Relaxed crystal structures

LuPdGe (Imm2), relaxed in r2SCAN:
{"group": "Imm2", "cell": {"a": 4.32, "b": 20.445, "c": 7.536}, "sites": [["Lu", "2a", 0, 0, 0], ["Lu", "2b", 0, 0.5, 0.0833], ["Lu", "4d", 0, 0.1664, 0.0756], ["Lu", "4d", 0, 0.3326, 0.9978], ["Pd", "4d", 0, 0.1052, 0.7067], ["Pd", "4d", 0, 0.2689, 0.3641], ["Pd", "4d", 0, 0.4277, 0.7118], ["Ge", "4d", 0, 0.0655, 0.382], ["Ge", "4d", 0, 0.2378, 0.6924], ["Ge", "4d", 0, 0.4074, 0.3797]]}

LuPdAl (P-62m), relaxed in PBEsol:
{"group": "P-62m", "cell": {"a": 7.057, "c": 3.872}, "sites": [["Lu", "3g", 0.5857, 0, 0.5], ["Al", "3f", 0.2447, 0, 0], ["Pd", "2c", "1/3", "2/3", 0], ["Pd", "1b", 0, 0, 0.5]]}

LuPdAl (P63/mmc), relaxed in r2SCAN:
{"group": "P6_3/mmc", "cell": {"a": 4.489, "c": 6.498}, "sites": [["Lu", "2a", 0, 0, 0], ["Pd", "2c", "1/3", "2/3", 0.25], ["Al", "2d", "1/3", "2/3", 0.75]]}

LuPdBe (P63/mmc), relaxed in r2SCAN:
{"group": "P6_3/mmc", "cell": {"a": 4.056, "c": 7.214}, "sites": [["Lu", "2a", 0, 0, 0], ["Pd", "2c", "1/3", "2/3", 0.25], ["Be", "2d", "1/3", "2/3", 0.75]]}

LuIrBe (P63/mmc), relaxed in r2SCAN:
{"group": "P6_3/mmc", "cell": {"a": 3.902, "c": 7.54}, "sites": [["Lu", "2a", 0, 0, 0], ["Ir", "2c", "1/3", "2/3", 0.25], ["Be", "2d", "1/3", "2/3", 0.75]]}

LuIrBe (I41md), relaxed in r2SCAN:
{"group": "I4_1md", "cell": {"a": 3.882, "c": 13.298}, "sites": [["Lu", "4a", 0, 0, 0], ["Ir", "4a", 0, 0, 0.5843], ["Be", "4a", 0, 0, 0.4168]]}

LuIrBe (P-6m2), relaxed in r2SCAN:
{"group": "P-6m2", "cell": {"a": 3.868, "c": 3.864}, "sites": [["Lu", "1a", 0, 0, 0], ["Ir", "1d", "1/3", "2/3", 0.5], ["Be", "1f", "2/3", "1/3", 0.5]]}

LuRhBe (P63/mmc), relaxed in r2SCAN:
{"group": "P6_3/mmc", "cell": {"a": 3.895, "c": 7.543}, "sites": [["Lu", "2a", 0, 0, 0], ["Rh", "2c", "1/3", "2/3", 0.25], ["Be", "2d", "1/3", "2/3", 0.75]]}

LuIrBe (P63/mmc), relaxed in r2SCAN:
{"group": "P6_3/mmc", "cell": {"a": 3.899, "c": 15.116}, "sites": [["Lu", "2a", 0, 0, 0], ["Lu", "2b", 0, 0, 0.25], ["Ir", "4f", "1/3", "2/3", 0.1278], ["Be", "4f", "1/3", "2/3", 0.6241]]}

LuIrBe (P63/mmc), relaxed in PBEsol:
{"group": "P6_3/mmc", "cell": {"a": 3.897, "c": 14.806}, "sites": [["Lu", "2a", 0, 0, 0], ["Lu", "2b", 0, 0, 0.25], ["Ir", "4f", "1/3", "2/3", 0.1275], ["Be", "4f", "1/3", "2/3", 0.6237]]}

LuIrBe (P4/nmm), relaxed in r2SCAN:
{"group": "P4/nmm", "origin": 2, "cell": {"a": 3.915, "c": 6.358}, "sites": [["Be", "2a", 0.75, 0.25, 0], ["Ir", "2c", 0.25, 0.25, 0.2034], ["Lu", "2c", 0.25, 0.25, 0.6666]]}

LuIrBe (Imm2), relaxed in r2SCAN:
{"group": "Imm2", "cell": {"a": 3.993, "b": 20.475, "c": 7.04}, "sites": [["Lu", "2a", 0, 0, 0], ["Lu", "2b", 0, 0.5, 0.087], ["Lu", "4d", 0, 0.1686, 0.0877], ["Lu", "4d", 0, 0.3305, 0.9772], ["Ir", "4d", 0, 0.1041, 0.7025], ["Ir", "4d", 0, 0.2724, 0.3582], ["Ir", "4d", 0, 0.427, 0.7024], ["Be", "4d", 0, 0.0696, 0.3785], ["Be", "4d", 0, 0.2261, 0.6909], ["Be", "4d", 0, 0.394, 0.37]]}
